Relaxed structures from a DFT study of the reaction O-SiHMe(OEt)* + H2O → O-SiHMe(OH)* + EtOH (co-reactant's ligand exchange; following O-H* + SiHMe(OEt)2 → O-SiHMe(OEt)* + EtOH; the grafted Si is bonded to one O of the surface) on amorphous SiO2 with 4.1 OH per nm²

They can include metastable forms and reference structures, such as a clean host or a free molecule. Learned potentials proposed many of the starting structures, and made any amorphous part.

A slab (C3H20O61Si30), relaxed in r2SCAN+rVV10 with the first 34 atoms held:
114
Lattice="12.0481 0 0 -0.1842 12.0409 0 0 0 25" pbc="T T F"
H 6.495 8.504 6
H 1.397 2.37 6.221
H 5.891 4.253 6.189
H 11.44 11.547 6.235
O 0.269 11.591 6.618
O 0.771 2.226 6.933
O 8.161 3.645 7.092
H 10.633 4.226 7.212
Si 6.606 3.958 7.436
Si 6.571 8.685 7.449
Si 0.771 0.764 7.654
O 7.192 10.182 7.744
H 2.94 4.14 7.884
Si 9.444 3.98 8.027
O 5.941 2.668 8.148
O 7.549 7.546 8.092
O 5.076 8.57 8.086
O 2.237 0.405 8.21
O 6.488 5.182 8.481
O 9.145 0.083 8.704
O 11.695 0.874 8.784
O 9.067 5.368 8.81
O 3.884 10.753 8.875
O 9.703 2.679 8.951
Si 7.654 6.183 8.968
Si 7.948 10.878 9.001
Si 3.326 0.06 9.347
Si 10.2 1.178 9.301
Si 4.285 9.267 9.312
O 8.806 9.659 9.647
O 2.968 8.441 9.835
O 6.863 11.426 10.101
O 5.329 9.28 10.562
O 2.308 11.819 10.685
Si 3.02 4.296 9.328
O 3.014 5.891 9.46
O 4.47 1.165 9.661
Si 5.367 2.514 9.668
O 4.387 3.747 9.989
O 1.81 3.586 10.144
O 7.32 6.416 10.536
Si 2.848 7.02 10.572
O 6.534 2.617 10.803
O 10.353 1.096 10.902
Si 9.195 9.472 11.216
O 1.402 6.78 11.273
O 11.731 3.281 11.541
O 10.679 9.997 11.51
O 4.13 7.03 11.579
Si 1.298 3.311 11.656
O 9 7.958 11.711
Si 7.107 11.492 11.705
O 9.044 3.181 11.773
Si 10.454 2.367 11.912
Si 4.961 8.401 11.911
O 7.968 0.861 12.044
Si 7.612 2.435 12.005
Si 7.656 7.08 11.966
Si 2.007 0.276 12.141
O 8.174 10.359 12.103
O 1.943 1.913 12.213
O 0.334 11.777 12.382
O 6.406 7.995 12.489
O 1.704 4.568 12.633
Si 1.18 6.117 12.743
O 5.861 11.329 12.723
O 3.97 9.262 12.848
Si 11.416 10.575 12.826
O 7.944 6.051 13.171
O 2.764 11.626 13.273
O 10.734 1.837 13.403
O 11.727 6.113 13.365
O 0.209 9.315 13.391
O 7.123 2.77 13.51
O 1.967 7.18 13.702
O 10.351 11.239 13.879
Si 3.37 10.276 13.958
Si 1.168 8.447 14.377
Si 5.955 11.284 14.375
Si 10.31 0.71 14.482
H 8.017 10.407 14.472
H 1.689 2.728 14.63
Si 8.258 6.467 14.728
O 9.725 7.186 14.744
O 8.767 1.006 14.844
O 6.238 0.737 14.945
Si 7.377 1.878 14.871
Si 11.207 6.57 14.863
O 2.283 9.496 14.881
O 7.14 10.274 14.853
O 4.574 10.686 14.937
H 7.046 8.344 15.137
H 3.666 4.002 15.432
O 7.129 7.406 15.366
O 0.17 7.727 15.436
H 2.238 5.036 15.482
O 8.372 5.115 15.629
C 1.834 2.926 15.693
O 11.251 0.844 15.776
C 2.696 4.143 15.913
H 9.29 4.962 15.924
O 11.091 5.304 15.86
H 7.519 3.741 16.043
H 11.752 4.58 15.968
H 2.296 2.04 16.143
O 7.251 2.805 16.164
O 0.535 3.132 16.295
Si 11.751 1.864 16.959
H 2.858 4.319 16.976
H 9.51 2.862 17.238
H 0.658 1.089 17.779
C 10.33 2.565 17.895
H 10.637 3.43 18.485
H 9.924 1.815 18.578

A slab (C3H20O61Si30), relaxed in r2SCAN+rVV10 with the first 34 atoms held:
114
Lattice="12.0481 0 0 -0.1842 12.0409 0 0 0 25" pbc="T T F"
H 6.495 8.504 6
H 1.397 2.37 6.221
H 5.891 4.253 6.189
H 11.44 11.547 6.235
O 0.269 11.591 6.618
O 0.771 2.226 6.933
O 8.161 3.645 7.092
H 10.633 4.226 7.212
Si 6.606 3.958 7.436
Si 6.571 8.685 7.449
Si 0.771 0.764 7.654
O 7.192 10.182 7.744
H 2.94 4.14 7.884
Si 9.444 3.98 8.027
O 5.941 2.668 8.148
O 7.549 7.546 8.092
O 5.076 8.57 8.086
O 2.237 0.405 8.21
O 6.488 5.182 8.481
O 9.145 0.083 8.704
O 11.695 0.874 8.784
O 9.067 5.368 8.81
O 3.884 10.753 8.875
O 9.703 2.679 8.951
Si 7.654 6.183 8.968
Si 7.948 10.878 9.001
Si 3.326 0.06 9.347
Si 10.2 1.178 9.301
Si 4.285 9.267 9.312
O 8.806 9.659 9.647
O 2.968 8.441 9.835
O 6.863 11.426 10.101
O 5.329 9.28 10.562
O 2.308 11.819 10.685
Si 3.015 4.293 9.327
O 2.998 5.887 9.468
O 4.47 1.165 9.661
Si 5.366 2.515 9.668
O 4.385 3.748 9.989
O 1.806 3.57 10.133
O 7.321 6.416 10.536
Si 2.842 7.022 10.575
O 6.534 2.62 10.801
O 10.355 1.097 10.903
Si 9.195 9.473 11.217
O 1.395 6.795 11.279
O 10.678 10 11.516
O 11.736 3.279 11.553
O 4.128 7.029 11.577
Si 1.304 3.308 11.651
O 8.999 7.959 11.711
Si 7.105 11.493 11.705
O 9.046 3.181 11.774
Si 10.456 2.365 11.915
Si 4.96 8.399 11.91
O 7.967 0.863 12.042
Si 7.612 2.437 12.003
Si 7.656 7.08 11.966
Si 2.009 0.274 12.142
O 8.173 10.36 12.104
O 1.95 1.91 12.211
O 0.336 11.775 12.391
O 6.405 7.994 12.488
O 1.723 4.574 12.61
Si 1.184 6.116 12.745
O 5.859 11.33 12.723
O 3.97 9.259 12.849
Si 11.416 10.574 12.835
O 7.945 6.052 13.171
O 2.767 11.623 13.271
O 10.73 1.834 13.409
O 11.738 6.087 13.384
O 0.203 9.311 13.401
O 7.119 2.773 13.506
O 1.969 7.177 13.707
O 10.352 11.241 13.889
Si 3.37 10.273 13.959
Si 1.167 8.442 14.383
Si 5.951 11.288 14.374
Si 10.301 0.712 14.49
H 1.153 2.544 14.524
H 8.017 10.422 14.478
Si 8.261 6.469 14.726
O 9.733 7.176 14.742
O 8.754 1.004 14.841
O 6.225 0.743 14.94
Si 7.368 1.882 14.868
Si 11.213 6.556 14.877
O 2.281 9.495 14.883
O 7.14 10.284 14.855
O 4.573 10.685 14.938
H 7.057 8.356 15.131
H 3.489 2.028 15.231
H 1.95 3.947 15.244
O 7.139 7.419 15.362
O 0.174 7.718 15.443
C 1.572 2.944 15.45
O 8.363 5.118 15.63
O 11.229 0.854 15.793
H 9.278 4.971 15.938
O 11.078 5.303 15.887
C 2.681 2.057 15.965
H 7.507 3.745 16.04
H 11.711 4.564 16.045
H 2.343 1.031 16.122
O 7.243 2.808 16.161
O 0.487 3.115 16.391
H 3.087 2.438 16.903
Si 11.69 1.837 17.023
H 9.473 2.899 17.266
H 0.527 1.022 17.878
C 10.26 2.549 17.936
H 9.81 1.792 18.581
H 10.579 3.381 18.566

A slab (C3H20O61Si30), relaxed in r2SCAN+rVV10 with the first 34 atoms held:
114
Lattice="12.0481 0 0 -0.1842 12.0409 0 0 0 25" pbc="T T F"
H 6.495 8.504 6
H 1.397 2.37 6.221
H 5.891 4.253 6.189
H 11.44 11.547 6.235
O 0.269 11.591 6.618
O 0.771 2.226 6.933
O 8.161 3.645 7.092
H 10.633 4.226 7.212
Si 6.606 3.958 7.436
Si 6.571 8.685 7.449
Si 0.771 0.764 7.654
O 7.192 10.182 7.744
H 2.94 4.14 7.884
Si 9.444 3.98 8.027
O 5.941 2.668 8.148
O 7.549 7.546 8.092
O 5.076 8.57 8.086
O 2.237 0.405 8.21
O 6.488 5.182 8.481
O 9.145 0.083 8.704
O 11.695 0.874 8.784
O 9.067 5.368 8.81
O 3.884 10.753 8.875
O 9.703 2.679 8.951
Si 7.654 6.183 8.968
Si 7.948 10.878 9.001
Si 3.326 0.06 9.347
Si 10.2 1.178 9.301
Si 4.285 9.267 9.312
O 8.806 9.659 9.647
O 2.968 8.441 9.835
O 6.863 11.426 10.101
O 5.329 9.28 10.562
O 2.308 11.819 10.685
Si 3.02 4.298 9.329
O 3.023 5.894 9.457
O 4.47 1.164 9.66
Si 5.366 2.513 9.669
O 4.387 3.746 9.989
O 1.809 3.601 10.153
O 7.319 6.417 10.536
Si 2.853 7.02 10.572
O 6.527 2.613 10.811
O 10.353 1.098 10.901
Si 9.195 9.471 11.216
O 1.41 6.775 11.276
O 11.727 3.29 11.537
O 10.679 9.994 11.509
O 4.134 7.032 11.58
Si 1.294 3.315 11.663
O 9 7.957 11.71
Si 7.109 11.492 11.705
O 9.04 3.187 11.758
Si 10.451 2.375 11.902
Si 4.962 8.403 11.912
O 7.972 0.861 12.045
Si 7.614 2.434 12.007
Si 7.656 7.08 11.966
Si 2.004 0.278 12.139
O 8.175 10.358 12.103
O 1.938 1.913 12.206
O 0.331 11.779 12.377
O 6.408 7.997 12.49
O 1.699 4.566 12.65
Si 1.181 6.117 12.747
O 5.864 11.333 12.726
Si 11.42 10.573 12.822
O 3.974 9.263 12.852
O 7.942 6.051 13.171
O 2.76 11.626 13.27
O 10.719 1.844 13.393
O 11.721 6.129 13.353
O 0.218 9.315 13.383
O 7.147 2.766 13.52
O 1.968 7.175 13.711
O 10.358 11.237 13.88
Si 3.37 10.28 13.958
Si 1.169 8.448 14.377
Si 5.956 11.287 14.377
Si 10.328 0.713 14.473
H 2.67 2.534 14.493
H 8.021 10.419 14.517
Si 8.254 6.466 14.727
O 9.717 7.194 14.743
O 8.789 0.995 14.867
Si 7.4 1.873 14.88
Si 11.201 6.579 14.85
O 2.284 9.497 14.883
O 7.132 10.268 14.859
O 4.57 10.698 14.937
O 6.255 0.737 14.951
H 7.033 8.335 15.135
O 7.121 7.399 15.37
O 0.162 7.735 15.431
C 2.872 2.477 15.562
O 8.378 5.116 15.629
O 11.306 0.861 15.74
H 3.923 2.72 15.729
O 11.095 5.305 15.841
H 2.714 1.449 15.896
H 11.737 4.555 15.89
H 9.302 4.969 15.912
H 7.54 3.736 16.05
H 2.151 4.466 15.977
O 0.586 3.165 16.138
O 7.274 2.801 16.173
C 1.998 3.441 16.325
Si 11.86 1.896 16.878
H 9.666 2.964 17.241
H 2.224 3.417 17.395
H 0.821 1.175 17.683
C 10.449 2.539 17.873
H 9.985 1.729 18.44
H 10.776 3.306 18.577

A slab (C3H20O61Si30), relaxed in r2SCAN+rVV10 with the first 34 atoms held:
114
Lattice="12.0481 0 0 -0.1842 12.0409 0 0 0 25" pbc="T T F"
H 6.495 8.504 6
H 1.397 2.37 6.221
H 5.891 4.253 6.189
H 11.44 11.547 6.236
O 0.269 11.59 6.618
O 0.771 2.226 6.933
O 8.161 3.645 7.092
H 10.634 4.226 7.212
Si 6.606 3.958 7.436
Si 6.571 8.685 7.449
Si 0.771 0.764 7.654
O 7.192 10.182 7.744
H 2.94 4.14 7.884
Si 9.444 3.98 8.027
O 5.941 2.668 8.148
O 7.549 7.546 8.092
O 5.076 8.57 8.086
O 2.237 0.405 8.21
O 6.488 5.182 8.481
O 9.145 0.083 8.704
O 11.695 0.874 8.784
O 9.067 5.368 8.81
O 3.884 10.753 8.875
O 9.703 2.679 8.951
Si 7.654 6.183 8.968
Si 7.948 10.878 9
Si 3.326 0.06 9.346
Si 10.2 1.178 9.301
Si 4.285 9.267 9.312
O 8.806 9.659 9.647
O 2.968 8.441 9.835
O 6.863 11.426 10.101
O 5.329 9.28 10.562
O 2.308 11.819 10.685
Si 3.019 4.295 9.328
O 3.012 5.89 9.461
O 4.47 1.165 9.661
Si 5.367 2.514 9.669
O 4.387 3.747 9.99
O 1.81 3.583 10.143
O 7.32 6.416 10.536
Si 2.848 7.02 10.573
O 6.533 2.617 10.804
O 10.354 1.097 10.902
Si 9.195 9.471 11.216
O 1.402 6.78 11.274
O 11.732 3.282 11.542
O 10.679 9.996 11.51
O 4.131 7.03 11.579
Si 1.299 3.31 11.656
O 9 7.958 11.71
Si 7.107 11.492 11.705
O 9.044 3.182 11.77
Si 10.455 2.368 11.911
Si 4.961 8.401 11.911
O 7.969 0.861 12.043
Si 7.613 2.435 12.005
Si 7.656 7.08 11.966
Si 2.008 0.275 12.141
O 8.174 10.358 12.103
O 1.943 1.912 12.214
O 0.334 11.775 12.383
O 6.406 7.995 12.489
O 1.708 4.568 12.631
Si 1.181 6.116 12.745
O 5.862 11.33 12.724
O 3.971 9.262 12.848
Si 11.417 10.573 12.826
O 7.944 6.051 13.171
O 2.764 11.626 13.272
O 10.733 1.837 13.403
O 11.73 6.107 13.37
O 0.209 9.313 13.392
O 7.127 2.77 13.511
O 1.969 7.179 13.703
O 10.352 11.238 13.879
Si 3.371 10.276 13.959
Si 1.168 8.446 14.378
Si 5.955 11.286 14.376
Si 10.312 0.71 14.48
H 8.023 10.423 14.499
H 1.647 2.761 14.631
Si 8.258 6.469 14.727
O 9.726 7.187 14.741
O 8.768 1.001 14.845
O 6.239 0.739 14.945
Si 7.38 1.878 14.872
Si 11.207 6.569 14.865
O 2.284 9.495 14.882
O 7.139 10.277 14.857
O 4.574 10.687 14.937
H 7.048 8.349 15.133
H 3.617 4.058 15.401
O 7.13 7.411 15.364
O 0.171 7.725 15.437
H 2.176 5.069 15.508
O 8.371 5.119 15.631
C 1.808 2.951 15.694
O 11.255 0.844 15.773
C 2.659 4.176 15.91
H 9.291 4.97 15.925
O 11.083 5.306 15.866
H 7.525 3.741 16.043
H 11.738 4.577 15.985
H 2.288 2.066 16.127
O 7.259 2.805 16.165
O 0.517 3.138 16.319
Si 11.749 1.852 16.968
H 2.848 4.337 16.972
H 9.539 2.907 17.264
H 0.666 1.075 17.775
C 10.324 2.523 17.918
H 9.868 1.733 18.519
H 10.64 3.321 18.591

A slab (C3H22O62Si30), relaxed in r2SCAN+rVV10 with the first 34 atoms held:
117
Lattice="12.0481 0 0 -0.1842 12.0409 0 0 0 25" pbc="T T F"
H 6.495 8.504 6
H 1.397 2.37 6.221
H 5.891 4.253 6.189
H 11.44 11.547 6.236
O 0.269 11.59 6.618
O 0.771 2.226 6.933
O 8.161 3.645 7.092
H 10.634 4.226 7.212
Si 6.606 3.958 7.436
Si 6.571 8.685 7.449
Si 0.771 0.764 7.654
O 7.192 10.182 7.744
H 2.94 4.14 7.884
Si 9.444 3.98 8.027
O 5.941 2.668 8.148
O 7.549 7.546 8.092
O 5.076 8.57 8.086
O 2.237 0.405 8.21
O 6.488 5.182 8.481
O 9.145 0.083 8.704
O 11.695 0.874 8.784
O 9.067 5.368 8.81
O 3.884 10.753 8.875
O 9.703 2.679 8.951
Si 7.654 6.183 8.968
Si 7.948 10.878 9
Si 3.326 0.06 9.346
Si 10.2 1.178 9.301
Si 4.285 9.267 9.312
O 8.806 9.659 9.647
O 2.968 8.441 9.835
O 6.863 11.426 10.101
O 5.329 9.28 10.562
O 2.308 11.819 10.685
Si 3.016 4.297 9.332
O 3.011 5.892 9.465
O 4.471 1.165 9.663
Si 5.368 2.514 9.671
O 4.386 3.747 9.988
O 1.81 3.599 10.166
O 7.316 6.419 10.534
Si 2.852 7.022 10.577
O 6.532 2.62 10.811
O 10.354 1.093 10.902
Si 9.199 9.467 11.212
O 1.413 6.791 11.291
O 10.689 9.989 11.482
O 11.73 3.272 11.557
O 4.137 7.031 11.581
Si 1.296 3.317 11.678
O 9.002 7.953 11.708
Si 7.113 11.488 11.705
O 9.048 3.174 11.788
Si 10.456 2.354 11.924
Si 4.967 8.401 11.911
O 7.973 0.858 12.035
Si 7.613 2.43 12.012
Si 7.657 7.077 11.963
Si 2.012 0.286 12.137
O 8.182 10.355 12.102
O 1.955 1.92 12.225
O 0.336 11.791 12.373
O 6.413 7.999 12.491
O 1.68 4.577 12.661
O 5.873 11.329 12.733
Si 1.168 6.131 12.759
Si 11.431 10.57 12.792
O 3.977 9.259 12.853
O 7.931 6.035 13.16
O 0.256 9.322 13.332
O 2.774 11.629 13.261
O 10.738 1.808 13.411
O 11.705 6.179 13.351
O 7.127 2.749 13.522
O 1.968 7.172 13.736
O 10.357 11.205 13.85
Si 3.377 10.282 13.953
Si 1.175 8.467 14.363
Si 5.963 11.278 14.385
Si 10.311 0.668 14.472
H 8.01 10.37 14.487
Si 8.253 6.445 14.715
O 9.69 7.223 14.705
O 8.764 0.949 14.821
H 3.991 2.17 14.756
Si 11.183 6.64 14.849
H 1.712 1.213 14.921
Si 7.4 1.856 14.88
H 2.796 3.461 14.925
O 2.287 9.512 14.882
O 7.13 10.25 14.864
O 4.572 10.696 14.94
O 6.246 0.727 14.967
H 7.007 8.282 15.153
C 3.261 2.614 15.434
O 7.102 7.344 15.377
O 0.141 7.804 15.422
O 8.433 5.09 15.6
O 11.229 0.764 15.776
C 2.227 1.583 15.811
H 9.351 4.98 15.917
O 11.127 5.385 15.861
H 7.611 3.704 16.061
O 7.317 2.777 16.18
H 2.69 0.73 16.318
H 3.801 2.968 16.314
H 11.938 5.176 16.414
O 1.244 2.172 16.687
Si 11.939 1.333 17.129
H 1.36 3.856 17.061
H 1.98 5.288 17.095
O 1.171 4.798 17.266
H 10.528 3.314 17.386
H 0.302 0.146 17.91
C 10.842 2.496 18.038
H 9.943 1.982 18.384
H 11.346 2.929 18.903

A slab (C3H22O62Si30), relaxed in r2SCAN+rVV10 with the first 34 atoms held:
117
Lattice="12.0481 0 0 -0.1842 12.0409 0 0 0 25" pbc="T T F"
H 6.495 8.504 6
H 1.397 2.37 6.221
H 5.891 4.253 6.189
H 11.44 11.547 6.236
O 0.269 11.59 6.618
O 0.771 2.226 6.933
O 8.161 3.645 7.092
H 10.634 4.226 7.212
Si 6.606 3.958 7.436
Si 6.571 8.685 7.449
Si 0.771 0.764 7.654
O 7.192 10.182 7.744
H 2.94 4.14 7.884
Si 9.444 3.98 8.027
O 5.941 2.668 8.148
O 7.549 7.546 8.092
O 5.076 8.57 8.086
O 2.237 0.405 8.21
O 6.488 5.182 8.481
O 9.145 0.083 8.704
O 11.695 0.874 8.784
O 9.067 5.368 8.81
O 3.884 10.753 8.875
O 9.703 2.679 8.951
Si 7.654 6.183 8.968
Si 7.948 10.878 9
Si 3.326 0.06 9.346
Si 10.2 1.178 9.301
Si 4.285 9.267 9.312
O 8.806 9.659 9.647
O 2.968 8.441 9.835
O 6.863 11.426 10.101
O 5.329 9.28 10.562
O 2.308 11.819 10.685
Si 3.018 4.298 9.332
O 3.015 5.894 9.465
O 4.471 1.164 9.662
Si 5.369 2.514 9.671
O 4.387 3.746 9.989
O 1.81 3.602 10.162
O 7.313 6.42 10.533
Si 2.851 7.022 10.578
O 6.534 2.617 10.81
O 10.354 1.093 10.902
Si 9.2 9.465 11.212
O 1.411 6.787 11.291
O 10.689 9.986 11.483
O 11.732 3.273 11.554
O 4.135 7.033 11.583
Si 1.298 3.318 11.674
O 9 7.953 11.708
Si 7.113 11.488 11.704
O 9.049 3.173 11.789
Si 10.459 2.354 11.923
Si 4.963 8.404 11.913
O 7.974 0.857 12.039
Si 7.614 2.429 12.012
Si 7.652 7.079 11.963
Si 2.011 0.285 12.138
O 8.182 10.355 12.102
O 1.956 1.92 12.219
O 0.334 11.79 12.371
O 6.41 8.002 12.491
O 1.684 4.576 12.66
O 5.872 11.326 12.73
Si 1.169 6.129 12.76
O 3.972 9.266 12.849
Si 11.43 10.569 12.793
O 7.926 6.036 13.159
O 0.251 9.322 13.339
O 2.767 11.634 13.27
O 10.745 1.809 13.408
O 11.707 6.169 13.356
O 7.127 2.75 13.521
O 1.966 7.175 13.733
O 10.352 11.207 13.846
Si 3.376 10.285 13.956
Si 1.174 8.467 14.367
H 8.006 10.345 14.435
Si 5.969 11.273 14.381
Si 10.314 0.67 14.47
Si 8.254 6.451 14.712
O 9.692 7.227 14.693
O 8.774 0.966 14.832
H 1.37 1.765 14.829
Si 7.401 1.859 14.88
Si 11.183 6.637 14.85
O 2.287 9.511 14.884
O 7.141 10.246 14.852
O 4.578 10.69 14.939
O 6.258 0.719 14.965
H 3.842 1.651 15.144
H 2.022 3.353 15.212
H 7.019 8.295 15.155
O 7.106 7.356 15.374
O 0.142 7.799 15.426
C 1.871 2.345 15.608
O 8.432 5.097 15.598
O 11.245 0.757 15.767
H 9.353 4.989 15.91
O 11.12 5.38 15.859
C 3.18 1.713 16.009
H 7.599 3.71 16.057
O 7.307 2.782 16.177
H 3.032 0.701 16.391
H 11.81 5.279 16.58
O 0.977 2.478 16.731
H 3.684 2.301 16.777
Si 11.867 1.377 17.141
H 1.036 4.025 17.444
H 10.117 3.044 17.537
O 0.831 4.951 17.703
H 1.658 5.439 17.685
H 0.434 0.24 17.859
C 10.608 2.275 18.138
H 9.836 1.593 18.499
H 11.065 2.762 19.002

A slab (C3H22O62Si30), relaxed in r2SCAN+rVV10 with the first 34 atoms held:
117
Lattice="12.0481 0 0 -0.1842 12.0409 0 0 0 25" pbc="T T F"
H 6.495 8.504 6
H 1.397 2.37 6.221
H 5.891 4.253 6.189
H 11.44 11.547 6.236
O 0.269 11.59 6.618
O 0.771 2.226 6.933
O 8.161 3.645 7.092
H 10.634 4.226 7.212
Si 6.606 3.958 7.436
Si 6.571 8.685 7.449
Si 0.771 0.764 7.654
O 7.192 10.182 7.744
H 2.94 4.14 7.884
Si 9.444 3.98 8.027
O 5.941 2.668 8.148
O 7.549 7.546 8.092
O 5.076 8.57 8.086
O 2.237 0.405 8.21
O 6.488 5.182 8.481
O 9.145 0.083 8.704
O 11.695 0.874 8.784
O 9.067 5.368 8.81
O 3.884 10.753 8.875
O 9.703 2.679 8.951
Si 7.654 6.183 8.968
Si 7.948 10.878 9
Si 3.326 0.06 9.346
Si 10.2 1.178 9.301
Si 4.285 9.267 9.312
O 8.806 9.659 9.647
O 2.968 8.441 9.835
O 6.863 11.426 10.101
O 5.329 9.28 10.562
O 2.308 11.819 10.685
Si 3.006 4.301 9.328
O 3.01 5.897 9.452
O 4.472 1.163 9.659
Si 5.358 2.518 9.668
O 4.374 3.747 9.987
O 1.791 3.608 10.148
O 7.337 6.425 10.537
Si 2.849 7.019 10.572
O 6.514 2.624 10.818
O 10.335 1.096 10.903
Si 9.206 9.485 11.215
O 1.408 6.782 11.282
O 10.683 10.029 11.503
O 11.73 3.267 11.556
O 4.142 7.02 11.567
Si 1.301 3.315 11.669
O 9.015 7.975 11.723
Si 7.103 11.489 11.702
O 9.027 3.187 11.761
Si 10.44 2.371 11.905
Si 4.967 8.391 11.906
Si 7.599 2.442 12.012
Si 7.673 7.089 11.967
Si 2.017 0.291 12.143
O 7.941 0.865 12.065
O 8.188 10.375 12.106
O 1.982 1.924 12.186
O 0.331 11.82 12.384
O 6.416 7.995 12.487
O 1.698 4.572 12.643
O 5.853 11.294 12.707
Si 1.172 6.119 12.754
O 3.972 9.242 12.845
Si 11.439 10.595 12.814
O 7.971 6.057 13.165
O 0.25 9.34 13.347
O 2.774 11.609 13.254
O 10.667 1.839 13.4
O 11.716 6.146 13.363
O 7.134 2.772 13.534
O 1.964 7.177 13.714
Si 3.367 10.259 13.947
O 10.383 11.239 13.902
H 3.423 1.957 14.424
Si 1.165 8.456 14.364
H 8.011 10.386 14.434
Si 5.946 11.248 14.355
Si 10.288 0.709 14.477
Si 8.235 6.415 14.744
O 7.145 10.261 14.842
O 6.211 0.709 14.908
O 8.746 0.967 14.88
Si 7.357 1.836 14.866
Si 11.274 6.526 14.913
O 9.739 7.005 14.876
O 2.29 9.488 14.88
O 4.571 10.66 14.933
H 7.071 8.341 15.117
O 1.565 1.675 15.217
H 2.573 4.141 15.294
C 2.947 2.029 15.404
O 7.14 7.407 15.36
O 0.137 7.794 15.417
O 8.144 5.048 15.617
O 11.173 0.961 15.809
H 8.968 4.58 15.83
O 11.586 5.293 15.886
C 3.076 3.431 15.952
H 4.132 3.705 16.02
H 7.248 3.692 16.038
H 3.444 1.299 16.054
O 7.213 2.725 16.199
H 0.865 11.404 16.184
Si 0.702 0.801 16.29
H 10.954 4.695 16.312
H 10.416 2.524 16.526
O 9.946 3.315 16.843
H 2.636 3.515 16.946
H 9.062 2.992 17.078
C 0.827 1.414 18.025
H 0.485 2.448 18.106
H 1.86 1.373 18.379
H 0.223 0.799 18.695

A slab (C3H22O62Si30), relaxed in r2SCAN+rVV10 with the first 34 atoms held:
117
Lattice="12.0481 0 0 -0.1842 12.0409 0 0 0 25" pbc="T T F"
H 6.495 8.504 6
H 1.397 2.37 6.221
H 5.891 4.253 6.189
H 11.44 11.547 6.236
O 0.269 11.59 6.618
O 0.771 2.226 6.933
O 8.161 3.645 7.092
H 10.634 4.226 7.212
Si 6.606 3.958 7.436
Si 6.571 8.685 7.449
Si 0.771 0.764 7.654
O 7.192 10.182 7.744
H 2.94 4.14 7.884
Si 9.444 3.98 8.027
O 5.941 2.668 8.148
O 7.549 7.546 8.092
O 5.076 8.57 8.086
O 2.237 0.405 8.21
O 6.488 5.182 8.481
O 9.145 0.083 8.704
O 11.695 0.874 8.784
O 9.067 5.368 8.81
O 3.884 10.753 8.875
O 9.703 2.679 8.951
Si 7.654 6.183 8.968
Si 7.948 10.878 9
Si 3.326 0.06 9.346
Si 10.2 1.178 9.301
Si 4.285 9.267 9.312
O 8.806 9.659 9.647
O 2.968 8.441 9.835
O 6.863 11.426 10.101
O 5.329 9.28 10.562
O 2.308 11.819 10.685
Si 3.018 4.295 9.329
O 3.011 5.891 9.461
O 4.47 1.165 9.661
Si 5.367 2.514 9.669
O 4.387 3.747 9.989
O 1.809 3.586 10.147
O 7.323 6.417 10.537
Si 2.849 7.02 10.573
O 6.533 2.618 10.805
O 10.355 1.096 10.902
Si 9.198 9.473 11.215
O 1.403 6.781 11.277
O 11.732 3.282 11.548
O 10.683 9.997 11.503
O 4.131 7.03 11.579
Si 1.3 3.31 11.661
O 9.003 7.959 11.711
Si 7.109 11.492 11.705
O 9.046 3.182 11.77
Si 10.455 2.366 11.913
Si 4.962 8.401 11.911
O 7.97 0.861 12.041
Si 7.614 2.435 12.005
Si 7.658 7.082 11.966
Si 2.01 0.277 12.142
O 8.177 10.359 12.102
O 1.947 1.914 12.217
O 0.336 11.779 12.383
O 6.408 7.994 12.489
O 1.708 4.569 12.637
Si 1.184 6.117 12.747
O 5.865 11.327 12.725
O 3.971 9.261 12.849
Si 11.419 10.574 12.82
O 7.95 6.055 13.173
O 2.769 11.629 13.271
O 10.728 1.832 13.403
O 11.73 6.108 13.373
O 0.215 9.314 13.38
O 7.131 2.769 13.511
O 1.967 7.183 13.706
O 10.35 11.231 13.874
Si 3.376 10.279 13.957
Si 1.172 8.455 14.374
Si 5.959 11.285 14.378
Si 10.312 0.702 14.481
H 8.03 10.432 14.517
H 1.925 2.858 14.669
Si 8.261 6.472 14.727
O 9.729 7.193 14.749
O 8.766 0.992 14.843
O 6.239 0.738 14.944
Si 7.383 1.875 14.872
Si 11.213 6.585 14.861
O 2.287 9.501 14.881
O 7.143 10.275 14.86
O 4.579 10.684 14.937
H 7.051 8.35 15.137
O 7.135 7.412 15.367
O 0.169 7.745 15.436
H 2.16 5.2 15.54
O 8.38 5.12 15.629
C 1.891 3.067 15.74
O 11.255 0.827 15.773
H 3.647 4.288 15.788
H 11.746 4.55 15.893
H 9.29 4.978 15.948
O 11.131 5.336 15.893
H 7.525 3.737 16.045
O 0.499 3.155 16.135
C 2.597 4.355 16.077
O 7.261 2.801 16.164
H 2.351 2.225 16.267
Si 11.77 1.907 16.899
H 2.531 4.561 17.145
H 9.561 2.967 17.204
H 0.726 1.196 17.717
H 11.838 5.637 17.804
C 10.359 2.596 17.851
H 9.913 1.813 18.468
H 10.698 3.403 18.503
O 0.208 5.372 18.632
H 0.34 6.191 19.114
